Relaxed crystal structures

TiIn3 (I4/mmm), relaxed in r2SCAN:
{"group": "I4/mmm", "cell": {"a": 4.186, "c": 9.594}, "sites": [["Ti", "2a", 0, 0, 0], ["In", "2b", 0, 0, 0.5], ["In", "4d", 0, 0.5, 0.25]]}

TiGa3 (I4/mmm), relaxed in r2SCAN:
{"group": "I4/mmm", "cell": {"a": 3.82, "c": 16.842}, "sites": [["Ti", "4e", 0, 0, 0.1189], ["Ga", "4c", 0, 0.5, 0], ["Ga", "4d", 0, 0.5, 0.25], ["Ga", "4e", 0, 0, 0.3768]]}

TiGa3 (I4/mmm), relaxed in r2SCAN:
{"group": "I4/mmm", "cell": {"a": 3.856, "c": 24.774}, "sites": [["Ti", "2a", 0, 0, 0], ["Ti", "4e", 0, 0, 0.1608], ["Ga", "2b", 0, 0, 0.5], ["Ga", "4e", 0, 0, 0.3352], ["Ga", "8g", 0, 0.5, 0.0817], ["Ga", "4d", 0, 0.5, 0.25]]}

TiPd3 (P63/mmc), relaxed in PBEsol:
{"group": "P6_3/mmc", "cell": {"a": 5.483, "c": 4.445}, "sites": [["Ti", "2c", "1/3", "2/3", 0.25], ["Pd", "6h", 0.8328, 0.6656, 0.25]]}

TiPd3 (I4/mmm), relaxed in PBEsol:
{"group": "I4/mmm", "cell": {"a": 3.874, "c": 7.751}, "sites": [["Ti", "2a", 0, 0, 0], ["Pd", "2b", 0, 0, 0.5], ["Pd", "4d", 0, 0.5, 0.25]]}

TiAu3 (I4/mmm), relaxed in PBEsol:
{"group": "I4/mmm", "cell": {"a": 4.182, "c": 7.575}, "sites": [["Ti", "2a", 0, 0, 0], ["Au", "2b", 0, 0, 0.5], ["Au", "4d", 0, 0.5, 0.25]]}

TiAu3 (Pmmn), relaxed in PBEsol:
{"group": "Pmmn", "origin": 1, "cell": {"a": 5.832, "b": 4.688, "c": 4.822}, "sites": [["Ti", "2a", 0, 0, 0.6606], ["Au", "2b", 0, 0.5, 0.3461], ["Au", "4f", 0.2492, 0, 0.1656]]}

TiGe3 (Pm-3m), relaxed in PBEsol:
{"group": "Pm-3m", "cell": {"a": 4.037}, "sites": [["Ti", "1a", 0, 0, 0], ["Ge", "3c", 0, 0.5, 0.5]]}
